Relaxed structures: Pm-3m RuAl(100) on I-42d AgGaS2(101)

4 cells of RuAl(100) on 1 of AgGaS2(101), with [001] along [010]; the film is strained by −1.0% and −3.7% in the plane and +2.6% along its normal. The learned potential PET-MAD placed the film on the substrate, for up to three pairs of terminations. DFT then relaxed up to 6 Å on each side of the interface, with the rest of the substrate held and the rest of the film rigid, and the same atoms of each slab alone.

The interface (10 Ag, 16 Al, 10 Ga, 16 Ru and 20 S atoms), relaxed in r2SCAN+rVV10:
72
Lattice="5.7346 0 0 2.8673 5.9002 0 0 0 50.4" pbc="T T F"
S 6.604 5.686 7.571
Ag 2.686 4.28 8.032
Ag 5.454 1.109 8.816
S 4.417 3.369 9.345
Ga 5.815 5.209 9.609
S 1.679 1.091 10.336
Ga 2.863 2.936 10.989
S 7.161 4.65 11.406
Ag 5.754 0.664 12.21
S 4.084 2.476 12.853
Ag 5.735 4.3 13.48
S 1.434 0.329 14.296
Ga 2.867 2.046 14.733
S 7.386 3.87 15.359
Ga 2.867 5.693 15.986
S 4.301 1.511 16.422
Ag 5.735 3.44 17.239
S 4.084 5.263 17.865
Ag 2.867 1.186 18.492
S 7.168 3.115 19.308
Ga 2.867 4.833 19.745
S 4.518 0.756 20.371
Ga 5.735 2.58 20.997
S 4.301 4.298 21.434
Ag 2.867 0.326 22.25
S 1.216 2.15 22.877
Ag 2.867 3.973 23.503
S 4.301 0.002 24.32
Ga 5.735 1.72 24.756
S 4.518 3.543 25.383
Ga 5.735 5.367 26.009
S 1.431 1.182 26.414
Ag 2.56 3.318 27.031
S 6.869 5.119 27.981
Ag 5.752 1.02 28.464
S 4.2 2.947 28.953
Ga 5.444 4.643 29.84
S 1.847 0.84 30.428
Ga 4.662 2.264 31.045
S 7.634 5.074 31.292
Ru 0.435 0.72 32.313
Ru 3.25 0.733 32.356
Ru 6.129 3.759 32.353
Ru 3.244 3.738 32.493
Al 1.816 2.241 33.902
Al 4.719 2.168 33.939
Al 4.709 5.17 33.92
Al 7.558 5.211 34.024
Ru 0.42 0.749 35.448
Ru 3.244 0.752 35.447
Ru 3.281 3.69 35.443
Ru 6.127 3.692 35.449
Al 1.835 2.233 36.974
Al 4.699 2.213 36.967
Al 4.699 5.17 36.979
Al 7.571 5.176 36.96
Ru 0.399 0.749 38.486
Ru 3.267 0.749 38.486
Ru 3.266 3.699 38.486
Ru 6.134 3.699 38.486
Al 1.834 2.224 39.975
Al 4.701 2.224 39.975
Al 4.701 5.174 39.975
Al 7.568 5.174 39.975
Ru 0.4 0.748 41.528
Ru 3.267 0.748 41.528
Ru 3.267 3.698 41.528
Ru 6.134 3.698 41.528
Al 1.834 2.226 42.86
Al 4.701 2.226 42.86
Al 4.701 5.176 42.86
Al 7.569 5.176 42.86

The strained slab of Pm-3m RuAl(100) alone (16 Al and 16 Ru atoms), relaxed in r2SCAN+rVV10:
32
Lattice="5.7346 0 0 2.8673 5.9002 0 0 0 24" pbc="T T F"
Ru 0.532 0.592 6.814
Ru 3.099 0.62 6.816
Ru 3.42 3.858 6.816
Ru 5.994 3.882 6.813
Al 4.7 2.165 8.205
Al 1.822 2.313 8.206
Al 7.561 5.188 8.34
Al 4.696 5.187 8.47
Ru 0.391 0.791 9.79
Ru 3.261 0.796 9.789
Ru 3.261 3.681 9.79
Ru 6.131 3.684 9.792
Al 1.827 2.237 11.332
Al 4.695 2.239 11.332
Al 4.695 5.189 11.313
Al 7.562 5.188 11.303
Ru 0.394 0.763 12.815
Ru 3.261 0.763 12.815
Ru 3.261 3.713 12.815
Ru 6.128 3.713 12.815
Al 1.828 2.238 14.304
Al 4.695 2.238 14.304
Al 4.695 5.188 14.304
Al 7.563 5.188 14.304
Ru 0.394 0.762 15.858
Ru 3.261 0.762 15.858
Ru 3.261 3.712 15.858
Ru 6.129 3.712 15.858
Al 1.828 2.24 17.189
Al 4.696 2.24 17.189
Al 4.696 5.19 17.189
Al 7.563 5.19 17.189

The interface (10 Ag, 16 Al, 10 Ga, 16 Ru and 20 S atoms), relaxed in r2SCAN+rVV10:
72
Lattice="5.7346 0 0 2.8673 5.9002 0 0 0 50.4" pbc="T T F"
S 4.384 3.413 7.332
S 1.589 1.16 8.128
Ga 5.394 5.062 8.343
Ga 2.873 2.864 8.898
S 7.289 4.713 9.458
Ag 5.861 0.816 10.167
S 4.058 2.475 10.837
Ag 5.728 4.291 11.431
S 1.434 0.329 12.285
Ga 2.867 2.046 12.721
S 7.386 3.87 13.348
Ga 2.867 5.693 13.974
S 4.301 1.511 14.411
Ag 5.735 3.44 15.227
S 4.084 5.263 15.854
Ag 2.867 1.186 16.48
S 7.168 3.115 17.297
Ga 2.867 4.833 17.733
S 4.518 0.756 18.36
Ga 5.735 2.58 18.986
S 4.301 4.298 19.423
Ag 2.867 0.326 20.239
S 1.216 2.15 20.866
Ag 2.867 3.973 21.492
S 4.301 0.002 22.309
Ga 5.735 1.72 22.745
S 4.518 3.543 23.372
Ga 5.735 5.367 23.998
S 1.434 1.184 24.435
Ag 2.867 3.113 25.251
S 6.951 4.937 25.878
Ag 5.89 0.737 26.595
S 4.349 2.674 27.22
Ga 5.736 4.409 27.711
S 1.7 0.298 28.579
Ga 2.98 2.183 28.986
S 7.239 3.886 29.344
S 4.356 2.207 30.798
Ag 5.537 5.2 30.935
Ag 2.759 5.501 30.862
Ru 4.022 0.933 32.721
Ru 1.36 1.085 32.726
Ru 7.084 3.53 32.683
Ru 4.041 3.656 32.658
Al 5.546 5.184 34.121
Al 2.687 5.299 34.109
Al 5.505 2.321 34.304
Al 2.757 2.332 34.388
Ru 1.256 0.821 35.694
Ru 4.124 0.778 35.727
Ru 4.123 3.848 35.737
Ru 6.99 3.803 35.703
Al 2.69 2.311 37.235
Al 5.556 2.312 37.227
Al 2.689 5.265 37.267
Al 5.559 5.265 37.268
Ru 1.257 0.839 38.749
Ru 4.124 0.839 38.749
Ru 4.124 3.789 38.749
Ru 6.992 3.789 38.749
Al 2.692 2.313 40.238
Al 5.559 2.313 40.238
Al 2.692 5.264 40.238
Al 5.559 5.264 40.238
Ru 1.258 0.838 41.792
Ru 4.125 0.838 41.792
Ru 4.125 3.788 41.792
Ru 6.992 3.788 41.792
Al 2.692 2.315 43.124
Al 5.559 2.315 43.124
Al 2.692 5.265 43.124
Al 5.559 5.265 43.124
